Relaxed crystal structures

CaAg8Zn4 (I4/mmm), relaxed in r2SCAN:
{"group": "I4/mmm", "cell": {"a": 9.329, "c": 5.201}, "sites": [["Ca", "2a", 0, 0, 0], ["Ag", "8i", 0.3491, 0, 0], ["Ag", "8j", 0.2818, 0.5, 0], ["Zn", "8f", 0.25, 0.25, 0.25]]}

Ca2MgAg3 (P21/m), relaxed in r2SCAN:
{"group": "P2_1/m", "cell": {"a": 7.406, "b": 4.509, "c": 8.542, "beta": 92.41}, "sites": [["Ca", "2e", 0.0269, 0.25, 0.6732], ["Ca", "2e", 0.5192, 0.25, 0.7962], ["Mg", "2e", 0.1473, 0.25, 0.0649], ["Ag", "2e", 0.6677, 0.25, 0.4288], ["Ag", "2e", 0.278, 0.25, 0.3811], ["Ag", "2e", 0.769, 0.25, 0.1139]]}

Ca4Ag3Sn (R-3m), relaxed in r2SCAN:
{"group": "R-3m", "cell": {"a": 5.239, "c": 26.018}, "sites": [["Ca", "6c", 0, 0, 0.1231], ["Ca", "6c", 0, 0, 0.374], ["Ag", "3a", 0, 0, 0], ["Ag", "6c", 0, 0, 0.2523], ["Sn", "3b", 0, 0, 0.5]]}

Ca4Ag3Sn (Pm), relaxed in r2SCAN:
{"group": "Pm", "cell": {"a": 8.137, "b": 4.733, "c": 6.08, "beta": 109.35}, "sites": [["Ca", "1a", 0.071, 0, 0.284], ["Ca", "1a", 0.5664, 0, 0.2918], ["Ca", "1b", 0.9242, 0.5, 0.7183], ["Ca", "1b", 0.4319, 0.5, 0.7167], ["Sn", "1a", 0.211, 0, 0.8456], ["Ag", "1a", 0.7141, 0, 0.8662], ["Ag", "1b", 0.7823, 0.5, 0.1516], ["Ag", "1b", 0.2875, 0.5, 0.1443]]}

Ca2Ag2Al (Immm), relaxed in r2SCAN:
{"group": "Immm", "cell": {"a": 4.475, "b": 5.827, "c": 9.18}, "sites": [["Ca", "4i", 0, 0, 0.3029], ["Ag", "4g", 0, 0.2559, 0], ["Al", "2b", 0, 0.5, 0.5]]}

Ca2Ag2Zn (Immm), relaxed in r2SCAN:
{"group": "Immm", "cell": {"a": 4.38, "b": 5.962, "c": 9.05}, "sites": [["Ca", "4i", 0, 0, 0.3007], ["Ag", "4g", 0, 0.2587, 0], ["Zn", "2b", 0, 0.5, 0.5]]}

CaAg2Al3 (P6/mmm), relaxed in PBEsol:
{"group": "P6/mmm", "cell": {"a": 5.486, "c": 4.347}, "sites": [["Ca", "1a", 0, 0, 0], ["Ag", "2c", "1/3", "2/3", 0], ["Al", "3g", 0.5, 0, 0.5]]}

CaAg8Zn4 (I4/mmm), relaxed in PBEsol:
{"group": "I4/mmm", "cell": {"a": 9.225, "c": 5.162}, "sites": [["Ca", "2a", 0, 0, 0], ["Ag", "8i", 0.3488, 0, 0], ["Ag", "8j", 0.282, 0.5, 0], ["Zn", "8f", 0.25, 0.25, 0.25]]}
